Relaxed structures from a DFT study of O2 on Se's site in free-standing monolayer InSe

They can include metastable forms and reference structures, such as a clean host or a free molecule. Learned potentials proposed many of the starting structures, and made any amorphous part.

A slab (In72O2Se71, charge -1, net moment 1 μB), relaxed in r2SCAN+rVV10:
145
Lattice="24.0428 0 0 -12.0214 20.8217 0 0 0 21" pbc="T T F"
Se -0.024 2.302 7.625
Se 19.933 2.263 7.649
Se -2.003 5.797 7.711
Se 2.014 5.838 7.73
Se -0.003 9.344 7.722
Se 15.995 2.314 7.827
Se 18.025 5.78 7.803
Se -4.007 9.263 7.813
Se 16.027 9.256 7.845
Se 2.009 12.739 7.835
Se -2.016 12.753 7.829
Se -0.012 16.207 7.843
Se 3.999 16.191 7.839
Se 8.019 16.193 7.846
Se 5.983 19.643 7.796
Se -10.022 19.674 7.831
Se 1.979 19.667 7.835
Se 10.019 19.664 7.799
Se 7.967 2.333 7.891
Se 11.989 2.324 7.868
Se 3.896 2.385 7.949
Se 5.993 5.792 7.905
Se 10.005 5.787 7.884
Se 14.015 5.786 7.851
Se 4.011 9.238 7.89
Se 8.017 9.252 7.875
Se 12.021 9.254 7.872
Se -6.018 12.733 7.851
Se 6.016 12.722 7.86
Se 10.022 12.723 7.868
Se 14.026 12.727 7.865
Se -8.025 16.208 7.868
Se -4.025 16.216 7.853
Se 12.025 16.197 7.853
Se -6.034 19.694 7.856
Se -2.027 19.68 7.861
In 21.965 3.41 8.895
In 20.018 0.015 9.042
In -0.013 0.084 9.046
In -3.971 6.917 9.049
In -0.005 7.012 8.986
In 3.971 0.046 9.122
In 7.988 0.012 9.143
In 12.009 0.003 9.127
In 14.015 3.469 9.125
In 18.047 3.451 9.066
In 1.696 3.624 9.141
In 12.022 6.936 9.143
In 16.045 6.93 9.105
In -5.995 10.405 9.11
In -1.991 10.417 9.086
In 1.977 10.414 9.109
In 6.006 10.409 9.145
In 10.017 10.411 9.148
In 14.035 10.409 9.135
In -8.012 13.891 9.136
In -4.011 13.894 9.119
In -0.002 13.884 9.109
In 4.003 13.882 9.124
In 8.014 13.888 9.134
In 12.024 13.892 9.137
In -10.03 17.385 9.13
In -6.023 17.382 9.13
In -2.014 17.361 9.125
In 1.998 17.355 9.114
In 6.005 17.355 9.104
In 10.02 17.379 9.109
In 4.002 20.818 9.09
In 5.939 3.473 9.168
In 9.985 3.471 9.156
In 3.942 6.909 9.161
In 7.999 6.942 9.162
O 0.42 4.406 10.764
In -1.549 3.413 11.601
In 0.124 6.656 11.718
In 20.062 0.06 11.833
In 0.006 0.207 11.845
In -3.901 6.851 11.834
In 8 0.003 11.928
In 12.028 0.001 11.911
In 16.054 0.003 11.874
In 18.199 3.434 11.856
In 5.947 3.475 11.949
In 10.005 3.465 11.942
In 14.072 3.464 11.908
In 8.014 6.938 11.944
In 12.043 6.931 11.928
In 16.081 6.915 11.889
In -1.931 10.339 11.873
In -5.966 10.376 11.894
In 1.958 10.36 11.896
In 6.006 10.403 11.926
In 10.024 10.412 11.932
In 14.05 10.404 11.919
In -8.006 13.89 11.92
In -3.99 13.863 11.901
In 0.006 13.865 11.895
In 4.004 13.873 11.907
In 8.023 13.902 11.918
In 12.03 13.897 11.921
In -10.044 17.414 11.916
In -6.011 17.362 11.915
In -2.004 17.35 11.91
In 2.01 17.353 11.899
In 6.022 17.37 11.887
In 10.046 17.419 11.893
In -8.029 20.819 11.901
In 3.949 6.864 11.962
In 1.731 3.418 12.149
O 0.003 2.211 12.492
Se 20.267 2.349 13.04
Se -1.904 5.633 13.046
Se 16.122 2.323 13.123
Se 18.102 5.755 13.12
Se 0.014 9.121 13.106
Se -3.958 9.181 13.117
Se -1.991 12.68 13.148
Se 6.05 19.69 13.134
Se 10.063 19.76 13.112
Se 3.917 2.291 13.203
Se 7.982 2.314 13.209
Se 12.045 2.317 13.182
Se 6.014 5.785 13.224
Se 10.033 5.784 13.209
Se 14.066 5.779 13.18
Se 3.996 9.234 13.16
Se 16.061 9.233 13.17
Se 8.02 9.26 13.21
Se 12.039 9.253 13.195
Se -5.997 12.704 13.17
Se 2.004 12.701 13.163
Se 6.018 12.734 13.186
Se 10.026 12.736 13.194
Se 14.034 12.725 13.191
Se -8.034 16.223 13.176
Se -4.007 16.184 13.178
Se 0.006 16.188 13.17
Se 4.02 16.201 13.167
Se 8.039 16.236 13.163
Se 12.018 16.217 13.186
Se -6.025 19.668 13.202
Se -2.002 19.667 13.187
Se 2.026 19.673 13.166
Se -10.082 19.753 13.163
Se 2.011 5.781 13.375

A slab (In72O2Se71, charge -1, net moment 1 μB), relaxed in r2SCAN+rVV10:
145
Lattice="24.0428 0 0 -12.0214 20.8217 0 0 0 21" pbc="T T F"
Se -0.103 2.234 7.552
Se 2.03 5.967 7.578
Se 20.003 2.301 7.831
Se 4.036 2.296 7.86
Se 8.005 2.323 7.924
Se 12.014 2.322 7.934
Se 16.022 2.319 7.922
Se -1.96 5.782 7.887
Se 6.007 5.802 7.924
Se 10.017 5.79 7.941
Se 14.03 5.786 7.938
Se 18.043 5.783 7.907
Se -4.003 9.246 7.91
Se -0.001 9.27 7.894
Se 8.021 9.26 7.933
Se 12.026 9.254 7.946
Se 16.032 9.251 7.937
Se -6.012 12.717 7.935
Se -2.007 12.732 7.913
Se 2.005 12.738 7.907
Se 6.016 12.727 7.933
Se 10.019 12.723 7.941
Se 14.026 12.72 7.94
Se -8.021 16.19 7.928
Se -4.011 16.195 7.917
Se -0.006 16.2 7.919
Se 4.001 16.192 7.916
Se 8.016 16.192 7.922
Se 12.017 16.184 7.913
Se -10.019 19.645 7.852
Se -6.008 19.664 7.893
Se -2.008 19.67 7.917
Se 1.991 19.667 7.915
Se 5.988 19.651 7.879
Se 10.009 19.654 7.88
Se 4.019 9.258 7.951
In 1.881 3.564 8.584
In 20.019 0.005 9.13
In 0.007 0.063 9.083
In -1.954 3.408 9.058
In 0.092 6.903 9.129
In -8.038 20.798 9.144
In 8.005 0.002 9.186
In 12.016 0.002 9.197
In 5.997 3.491 9.187
In 10.009 3.474 9.212
In 14.027 3.47 9.21
In 18.056 3.462 9.173
In -3.971 6.92 9.171
In 3.937 6.9 9.164
In 8.01 6.95 9.208
In 12.027 6.939 9.217
In 16.05 6.932 9.203
In -5.995 10.397 9.206
In -1.996 10.407 9.179
In 1.989 10.422 9.18
In 6.017 10.416 9.215
In 10.02 10.412 9.219
In 14.033 10.407 9.218
In -8.012 13.879 9.212
In -4.005 13.882 9.197
In -0.001 13.882 9.189
In 4.003 13.882 9.197
In 8.014 13.887 9.212
In 12.023 13.884 9.209
In -6.014 17.356 9.186
In -2.009 17.355 9.193
In 2.001 17.354 9.191
In 6.006 17.356 9.182
In 10.02 17.363 9.185
In 14.01 17.362 9.183
In 4.007 20.818 9.179
O 1.409 4.077 10.454
In -1.774 3.308 11.836
In 20.031 0.012 11.917
In 0.002 0.261 11.89
In 0.094 6.891 11.91
In -8.043 20.805 11.924
In 7.998 0.005 11.972
In 12.018 0.004 11.984
In 16.04 0.001 11.967
In 5.947 3.481 11.97
In 9.999 3.467 12
In 14.048 3.464 11.996
In 18.119 3.453 11.963
In -3.936 6.875 11.957
In 3.904 6.852 11.973
In 8.001 6.944 11.993
In 12.029 6.936 12.004
In 16.063 6.925 11.99
In -5.982 10.386 11.995
In -1.993 10.394 11.963
In 1.989 10.409 11.964
In 6.003 10.403 11.997
In 10.018 10.413 12.006
In 14.037 10.408 12.005
In -8.015 13.893 11.999
In -4.005 13.879 11.983
In 0 13.877 11.978
In 4.005 13.881 11.983
In 8.018 13.903 12
In 12.023 13.896 11.996
In -10.053 17.411 11.973
In -6.019 17.36 11.973
In -2.01 17.355 11.98
In 2.004 17.355 11.979
In 6.016 17.362 11.969
In 10.041 17.413 11.97
In 1.707 3.44 12.332
O -0.043 2.284 12.558
Se -1.89 5.639 13.117
Se 3.895 2.296 13.195
Se 7.96 2.318 13.247
Se 16.083 2.315 13.236
Se 20.174 2.312 13.18
Se 5.974 5.786 13.238
Se 18.082 5.763 13.243
Se -3.971 9.199 13.241
Se 0 9.218 13.216
Se 3.985 9.208 13.21
Se -2.002 12.711 13.248
Se -8.041 16.234 13.242
Se -0.003 16.197 13.25
Se 4.013 16.202 13.249
Se 8.035 16.238 13.247
Se -6.043 19.683 13.236
Se 2.009 19.673 13.249
Se 6.031 19.678 13.236
Se -10.098 19.773 13.191
Se 10.08 19.781 13.161
Se 12.021 2.316 13.261
Se 10.008 5.784 13.268
Se 14.046 5.781 13.267
Se 16.046 9.241 13.267
Se 8.01 9.253 13.276
Se 12.027 9.254 13.277
Se -6.004 12.716 13.258
Se 2.002 12.72 13.256
Se 6.009 12.728 13.263
Se 10.02 12.735 13.272
Se 14.026 12.731 13.272
Se -4.019 16.2 13.252
Se 12.017 16.222 13.257
Se -2.018 19.674 13.252
Se 1.954 5.813 13.448

A slab (In72O2Se71, charge -1, net moment 1 μB), relaxed in HSE06:
145
Lattice="24.2335 0 0 -12.1167 20.9868 0 0 0 21" pbc="T T F"
Se -0.029 2.31 7.625
Se 20.083 2.278 7.685
Se -2.021 5.846 7.741
Se 18.163 5.825 7.837
Se 2.029 5.887 7.753
Se -4.043 9.337 7.849
Se -0.006 9.409 7.765
Se 6.024 19.798 7.833
Se 10.091 19.817 7.828
Se 12.081 2.341 7.904
Se 16.117 2.33 7.862
Se 8.03 2.35 7.924
Se 6.037 5.838 7.935
Se 10.081 5.832 7.918
Se 14.122 5.83 7.889
Se 4.039 9.314 7.921
Se 8.077 9.325 7.91
Se 12.113 9.327 7.909
Se 16.15 9.329 7.883
Se -6.069 12.833 7.889
Se 2.019 12.841 7.87
Se 6.059 12.824 7.896
Se 10.097 12.824 7.905
Se 14.133 12.827 7.903
Se -2.035 12.852 7.865
Se -8.092 16.334 7.904
Se -4.06 16.342 7.89
Se -0.017 16.335 7.881
Se 4.025 16.319 7.876
Se 8.077 16.321 7.882
Se 12.116 16.324 7.887
Se -10.105 19.828 7.86
Se -6.084 19.846 7.89
Se -2.046 19.835 7.897
Se 1.99 19.822 7.874
Se 3.934 2.395 7.956
In 22.143 3.428 8.882
In -0.019 0.084 9.045
In -0.001 7.056 8.998
In 12.099 0.003 9.144
In 20.172 0.009 9.058
In 3.998 0.052 9.125
In 14.121 3.495 9.141
In 18.181 3.477 9.082
In 1.703 3.645 9.13
In -4.008 6.971 9.059
In 16.168 6.984 9.121
In -6.047 10.487 9.127
In -2.01 10.5 9.1
In 1.991 10.498 9.122
In -4.046 14.003 9.135
In -0.007 13.995 9.125
In 4.03 13.992 9.138
In 8.073 13.998 9.148
In -10.113 17.523 9.14
In -6.075 17.518 9.145
In -2.035 17.498 9.141
In 2.009 17.492 9.13
In 6.048 17.492 9.12
In 10.095 17.517 9.12
In 4.028 20.982 9.108
In 8.046 0.011 9.154
In 5.975 3.496 9.169
In 10.06 3.498 9.169
In 3.973 6.966 9.169
In 8.058 6.995 9.173
In 12.113 6.99 9.158
In 6.05 10.492 9.158
In 10.092 10.493 9.162
In 14.142 10.491 9.151
In -8.08 14 9.152
In 12.115 14.002 9.151
O 0.454 4.395 10.777
In -1.524 3.441 11.59
In 0.122 6.723 11.746
In 4.014 0.003 11.919
In 12.117 0 11.942
In 16.176 0.004 11.907
In 20.217 0.066 11.863
In 0.002 0.211 11.861
In 14.177 3.489 11.938
In 18.337 3.457 11.885
In -3.936 6.902 11.857
In 16.205 6.968 11.919
In -1.956 10.426 11.901
In 1.973 10.447 11.923
In -6.018 10.457 11.925
In 14.157 10.485 11.95
In -4.027 13.975 11.932
In 0 13.976 11.925
In 4.031 13.986 11.936
In 8.081 14.013 11.947
In 12.121 14.007 11.95
In -10.127 17.549 11.94
In -6.065 17.501 11.944
In -2.025 17.489 11.941
In 2.02 17.492 11.93
In 6.065 17.511 11.917
In 10.119 17.558 11.919
In 8.057 0.004 11.954
In 5.985 3.501 11.965
In 10.078 3.492 11.969
In 3.979 6.924 11.984
In 8.073 6.992 11.97
In 12.134 6.984 11.957
In 6.05 10.487 11.953
In 10.099 10.494 11.961
In -8.073 13.999 11.951
In 1.735 3.442 12.182
O 0.009 2.221 12.491
Se 20.424 2.373 13.033
Se -1.917 5.667 13.033
Se 16.24 2.341 13.133
Se 18.243 5.799 13.126
Se 0.01 9.203 13.108
Se -3.992 9.25 13.123
Se 6.094 19.847 13.142
Se 10.141 19.919 13.113
Se 3.938 2.313 13.205
Se 8.035 2.334 13.209
Se 12.132 2.335 13.191
Se 6.055 5.828 13.223
Se 10.106 5.829 13.215
Se 14.172 5.824 13.187
Se 4.024 9.309 13.166
Se 8.079 9.332 13.215
Se 12.13 9.325 13.203
Se 16.184 9.305 13.178
Se -6.049 12.803 13.179
Se -2.012 12.783 13.157
Se 2.015 12.804 13.171
Se 6.06 12.835 13.193
Se 10.1 12.837 13.201
Se 14.14 12.826 13.199
Se -4.046 16.315 13.187
Se 0 16.317 13.179
Se 4.047 16.331 13.175
Se 12.108 16.348 13.19
Se -8.102 16.35 13.185
Se 8.098 16.366 13.169
Se -6.084 19.829 13.203
Se -2.026 19.824 13.195
Se 2.035 19.829 13.176
Se -10.167 19.909 13.158
Se 2.021 5.832 13.375

A slab (In72O2Se71, charge -2), relaxed in r2SCAN+rVV10:
145
Lattice="24.0428 0 0 -12.0214 20.8217 0 0 0 21" pbc="T T F"
Se 0.001 2.341 7.659
Se 4.061 2.293 7.654
Se 19.983 2.292 7.654
Se 0.001 9.27 7.75
Se 8.015 2.324 7.834
Se 12.022 2.32 7.836
Se 16.03 2.324 7.833
Se -1.984 5.786 7.793
Se 1.985 5.786 7.793
Se 10.016 5.786 7.833
Se 14.028 5.786 7.833
Se 8.009 9.253 7.838
Se 12.022 9.256 7.841
Se 16.036 9.253 7.837
Se -6.01 12.717 7.835
Se -2.004 12.709 7.845
Se 2.006 12.709 7.845
Se 6.011 12.717 7.836
Se 10.019 12.724 7.833
Se 14.026 12.725 7.832
Se -8.017 16.194 7.817
Se -4.002 16.183 7.822
Se 0.001 16.186 7.827
Se 4.004 16.183 7.821
Se 8.019 16.194 7.817
Se 12.022 16.201 7.811
Se -10.01 19.673 7.765
Se -5.999 19.654 7.796
Se -1.997 19.662 7.815
Se 1.999 19.661 7.815
Se 6.001 19.654 7.796
Se 10.012 19.673 7.765
Se 5.99 5.788 7.855
Se 18.055 5.787 7.855
Se -3.993 9.233 7.871
Se 3.995 9.233 7.872
In 0.001 0.093 9
In 4.004 0.056 9.03
In 20.04 0.055 9.03
In 2.022 3.423 9.048
In 22.022 3.423 9.047
In 8.008 0 9.08
In 12.022 -0.001 9.095
In 16.037 0 9.08
In 5.943 3.441 9.082
In 18.102 3.441 9.082
In 10.01 3.471 9.11
In 14.035 3.471 9.11
In -3.93 6.892 9.14
In 3.932 6.891 9.14
In 7.994 6.93 9.109
In 12.022 6.934 9.108
In 16.05 6.93 9.108
In -5.989 10.397 9.117
In -1.949 10.368 9.118
In 1.951 10.368 9.118
In 5.991 10.397 9.117
In 10.009 10.409 9.109
In 14.036 10.409 9.109
In -8.008 13.888 9.101
In -3.999 13.871 9.108
In 0.001 13.866 9.107
In 4 13.871 9.108
In 8.01 13.888 9.101
In 12.022 13.899 9.096
In -2.003 17.349 9.094
In 2.005 17.349 9.094
In -10.02 17.396 9.072
In -6.008 17.358 9.083
In 6.01 17.357 9.083
In 10.022 17.396 9.072
In 0.001 6.939 9.176
O 0.002 4.644 11.053
In 3.978 0.086 11.826
In 20.066 0.086 11.826
In 0.001 0.236 11.789
In -1.642 3.487 11.803
In 1.645 3.487 11.804
In 7.994 0.007 11.864
In 12.022 0.002 11.88
In 16.05 0.007 11.864
In 5.858 3.445 11.88
In 18.187 3.444 11.88
In 9.989 3.468 11.893
In 14.056 3.468 11.893
In 0.001 6.63 11.941
In -3.919 6.867 11.934
In 3.921 6.867 11.935
In 7.996 6.925 11.889
In 12.022 6.931 11.893
In 16.048 6.925 11.889
In -1.93 10.335 11.913
In 1.932 10.335 11.913
In -5.987 10.4 11.898
In 5.989 10.4 11.898
In 10.009 10.413 11.893
In 14.036 10.413 11.892
In -8.016 13.907 11.885
In -3.997 13.871 11.89
In 0.001 13.864 11.892
In 3.999 13.871 11.89
In 8.017 13.907 11.886
In 12.022 13.911 11.879
In -10.042 17.44 11.857
In -6.019 17.373 11.865
In -2.007 17.354 11.88
In 2.009 17.354 11.88
In 6.021 17.372 11.864
In 10.044 17.44 11.856
O 0.001 2.213 12.427
Se 3.853 2.326 13.144
Se 7.952 2.321 13.12
Se 16.092 2.321 13.12
Se 20.192 2.326 13.144
Se 6.013 5.762 13.149
Se 18.031 5.762 13.148
Se -8.043 16.24 13.131
Se -4.018 16.203 13.147
Se 4.02 16.203 13.147
Se 8.045 16.24 13.131
Se 12.022 16.233 13.135
Se -6.046 19.688 13.113
Se -2.014 19.673 13.146
Se 2.015 19.673 13.146
Se 6.048 19.688 13.113
Se -10.067 19.769 13.085
Se 10.069 19.769 13.084
Se 12.022 2.316 13.15
Se 10.017 5.783 13.168
Se 14.028 5.784 13.168
Se -3.997 9.238 13.155
Se 0.001 9.186 13.225
Se 3.999 9.238 13.155
Se 8.013 9.25 13.165
Se 16.032 9.25 13.164
Se 12.022 9.257 13.159
Se -6.02 12.735 13.16
Se -2.003 12.705 13.152
Se 2.005 12.706 13.152
Se 6.022 12.735 13.16
Se 10.023 12.74 13.154
Se 14.021 12.739 13.154
Se 0.001 16.199 13.152
Se -2.071 5.714 13.345
Se 2.073 5.714 13.346

A slab (In72O2Se71, charge -2), relaxed in HSE06:
145
Lattice="24.2335 0 0 -12.1167 20.9868 0 0 0 21" pbc="T T F"
Se 0 2.35 7.666
Se 4.096 2.307 7.683
Se 20.137 2.307 7.685
Se -2.004 5.834 7.817
Se 2.004 5.834 7.816
Se 0 9.348 7.784
Se -8.08 16.322 7.835
Se -4.034 16.313 7.839
Se 0 16.316 7.845
Se 4.034 16.313 7.841
Se 8.079 16.322 7.837
Se 12.116 16.329 7.83
Se -10.087 19.826 7.783
Se -6.045 19.81 7.816
Se -2.014 19.818 7.835
Se 2.014 19.818 7.836
Se 6.045 19.81 7.818
Se 10.086 19.826 7.784
Se 8.079 2.341 7.852
Se 12.117 2.338 7.855
Se 16.154 2.341 7.854
Se 6.038 5.832 7.874
Se 10.095 5.831 7.854
Se 14.138 5.831 7.854
Se 18.195 5.832 7.874
Se -4.025 9.31 7.89
Se 4.025 9.31 7.891
Se 8.071 9.326 7.858
Se 12.116 9.328 7.86
Se 16.162 9.326 7.857
Se -6.057 12.819 7.853
Se -2.02 12.812 7.863
Se 2.02 12.812 7.864
Se 6.057 12.819 7.855
Se 10.096 12.825 7.852
Se 14.136 12.825 7.851
In 4.037 0.048 9.035
In 20.196 0.048 9.037
In 0 0.087 8.993
In 2.037 3.445 9.038
In 22.196 3.445 9.038
In 8.072 0 9.08
In 12.117 -0.001 9.094
In 16.162 0 9.083
In 5.997 3.47 9.085
In 10.089 3.497 9.109
In 14.145 3.497 9.11
In 18.236 3.47 9.087
In -3.969 6.951 9.14
In 3.968 6.951 9.14
In 8.057 6.984 9.107
In 12.116 6.989 9.107
In 16.176 6.984 9.107
In -6.037 10.481 9.115
In -1.972 10.458 9.125
In 1.972 10.458 9.125
In 6.036 10.481 9.116
In 10.087 10.491 9.107
In 14.146 10.491 9.106
In -8.072 13.998 9.098
In -4.031 13.982 9.104
In 0 13.978 9.106
In 4.03 13.982 9.106
In 8.071 13.998 9.1
In 12.117 14.008 9.094
In -10.099 17.531 9.069
In -6.056 17.495 9.08
In -2.02 17.487 9.091
In 2.019 17.487 9.092
In 6.055 17.495 9.083
In 10.099 17.531 9.071
In 0 7.003 9.175
O 0.001 4.665 11.131
In 4.01 0.083 11.845
In 20.223 0.083 11.847
In -0.001 0.229 11.797
In -1.643 3.504 11.808
In 1.644 3.504 11.809
In 8.057 0.007 11.878
In 12.117 0.002 11.894
In 16.176 0.007 11.881
In 5.911 3.47 11.897
In 10.069 3.494 11.906
In 14.164 3.494 11.907
In 18.322 3.47 11.898
In -3.96 6.929 11.949
In 3.96 6.929 11.949
In 8.06 6.98 11.902
In 12.116 6.986 11.906
In 16.173 6.98 11.902
In -1.947 10.422 11.933
In 1.947 10.422 11.934
In -6.036 10.484 11.91
In 6.035 10.484 11.911
In 10.087 10.495 11.905
In 14.146 10.495 11.904
In -8.079 14.017 11.896
In -4.029 13.983 11.901
In 0 13.976 11.906
In 4.029 13.983 11.903
In 8.079 14.017 11.898
In 12.116 14.021 11.891
In -6.066 17.51 11.876
In -2.023 17.492 11.891
In 2.023 17.492 11.893
In 6.066 17.51 11.879
In -10.12 17.575 11.868
In 10.12 17.575 11.869
In 0 6.655 11.954
O 0 2.209 12.406
Se 3.891 2.341 13.135
Se 8.021 2.338 13.116
Se 12.116 2.333 13.144
Se 16.212 2.338 13.117
Se 20.342 2.342 13.135
Se 6.064 5.807 13.142
Se 18.169 5.808 13.142
Se -4.034 9.317 13.15
Se 12.117 9.33 13.15
Se -6.068 12.838 13.149
Se -2.021 12.814 13.146
Se 2.02 12.813 13.146
Se 10.101 12.84 13.145
Se 14.132 12.841 13.144
Se -4.05 16.333 13.137
Se -0.001 16.329 13.143
Se 4.049 16.332 13.139
Se -8.105 16.366 13.121
Se 8.105 16.366 13.123
Se 12.117 16.361 13.125
Se -6.091 19.841 13.107
Se -2.03 19.829 13.137
Se 2.028 19.829 13.139
Se 6.091 19.841 13.109
Se -10.148 19.92 13.076
Se 10.147 19.919 13.078
Se 10.097 5.828 13.159
Se 14.136 5.828 13.159
Se 0 9.266 13.216
Se 4.033 9.316 13.15
Se 8.075 9.324 13.155
Se 16.158 9.324 13.154
Se 6.067 12.838 13.151
Se -2.103 5.762 13.333
Se 2.103 5.762 13.334

A slab (In72O2Se71, charge +2), relaxed in HSE06:
145
Lattice="24.2335 0 0 -12.1167 20.9868 0 0 0 21" pbc="T T F"
Se -0.079 2.23 7.547
Se 2.078 6.002 7.605
Se 4.09 2.301 7.863
Se 20.179 2.294 7.898
Se 2.024 12.842 7.949
Se -10.089 19.799 7.901
Se -6.043 19.812 7.93
Se 6.037 19.806 7.923
Se 10.103 19.803 7.917
Se 8.078 2.334 7.968
Se 12.114 2.332 7.979
Se 16.135 2.316 7.962
Se -1.945 5.805 8.041
Se 6.062 5.836 7.983
Se 10.103 5.823 7.989
Se 14.122 5.815 7.983
Se 0.032 9.345 7.967
Se 4.059 9.325 7.993
Se 8.092 9.323 8.005
Se 12.124 9.317 7.992
Se 16.141 9.33 8.003
Se -6.058 12.843 7.986
Se 6.066 12.823 8.012
Se 10.11 12.817 8.01
Se 14.145 12.821 7.983
Se -2.011 12.858 7.967
Se -8.073 16.319 7.966
Se -4.034 16.327 7.958
Se -0.003 16.331 7.966
Se 4.033 16.323 7.986
Se 8.086 16.321 7.997
Se 12.127 16.309 7.974
Se -2.017 19.822 7.962
Se 2.009 19.821 7.963
Se 18.162 5.804 8.087
Se -4.027 9.347 8.106
In 1.931 3.568 8.563
In 0.018 0.052 9.083
In -1.92 3.353 9.051
In 0.18 6.963 9.148
In 18.18 3.394 9.206
In 6.051 3.493 9.201
In 10.093 3.488 9.239
In 14.125 3.479 9.243
In -3.997 6.962 9.169
In 3.993 6.957 9.188
In 8.087 6.986 9.239
In 16.092 7.005 9.243
In 2.053 10.528 9.217
In 6.07 10.486 9.245
In 18.124 10.54 9.242
In -1.937 10.551 9.21
In -8.088 14.009 9.243
In -4.032 14.019 9.23
In 0.023 14.014 9.225
In 4.03 13.994 9.23
In 8.09 13.992 9.243
In 12.133 13.991 9.243
In -10.09 17.494 9.205
In -6.052 17.495 9.21
In -2.021 17.497 9.223
In 2.008 17.497 9.224
In 6.053 17.498 9.214
In 10.118 17.498 9.21
In 8.07 20.943 9.162
In -8.078 20.964 9.153
In -4.04 20.981 9.209
In -0.007 20.983 9.228
In 4.033 20.961 9.212
In 12.108 6.99 9.253
In 10.112 10.484 9.253
In 14.111 10.509 9.256
O 1.402 4.008 10.436
In -1.761 3.258 11.85
In 0.017 0.215 11.905
In 0.168 6.957 11.95
In -8.09 20.959 11.947
In 18.247 3.387 12.012
In 5.993 3.485 11.996
In 10.076 3.481 12.041
In 14.144 3.473 12.044
In -3.966 6.906 12.033
In 3.955 6.899 12.014
In 8.072 6.973 12.041
In 16.106 6.993 12.045
In -1.939 10.534 12.018
In 2.049 10.511 12.011
In 6.055 10.465 12.047
In 18.134 10.523 12.047
In -8.095 14.019 12.044
In -4.034 14.014 12.031
In 0.022 14.005 12.027
In 4.03 13.989 12.035
In 8.093 14.002 12.049
In 12.131 14 12.045
In -10.117 17.538 12.009
In -6.062 17.496 12.011
In -2.026 17.495 12.025
In 2.011 17.496 12.027
In 6.062 17.504 12.018
In 10.142 17.545 12.014
In 8.086 20.948 11.958
In -4.053 20.98 12.008
In -0.007 20.981 12.028
In 4.046 20.961 12.013
In 12.107 6.981 12.055
In 10.107 10.48 12.057
In 14.113 10.505 12.056
In 1.751 3.428 12.312
O -0.012 2.267 12.533
Se -1.877 5.661 13.022
Se -3.999 9.289 13.128
Se 3.919 2.298 13.211
Se 20.362 2.303 13.182
Se 6.018 5.806 13.248
Se 18.201 5.779 13.157
Se 0.03 9.285 13.224
Se 4.02 9.261 13.243
Se 8.109 16.366 13.247
Se -10.165 19.925 13.195
Se 10.178 19.931 13.191
Se 8.015 2.327 13.259
Se 12.113 2.323 13.29
Se 16.199 2.31 13.274
Se 10.087 5.811 13.299
Se 14.134 5.804 13.311
Se 8.078 9.306 13.288
Se 12.122 9.311 13.316
Se 16.154 9.317 13.293
Se -6.055 12.841 13.289
Se -2.011 12.835 13.28
Se 2.019 12.818 13.298
Se 6.058 12.818 13.266
Se 10.109 12.825 13.287
Se 14.143 12.83 13.313
Se -4.049 16.334 13.285
Se -0.005 16.327 13.283
Se 4.045 16.33 13.262
Se 12.127 16.347 13.273
Se -8.099 16.365 13.271
Se -6.091 19.834 13.253
Se -2.035 19.825 13.277
Se 2.024 19.825 13.28
Se 6.084 19.833 13.271
Se 1.98 5.803 13.453
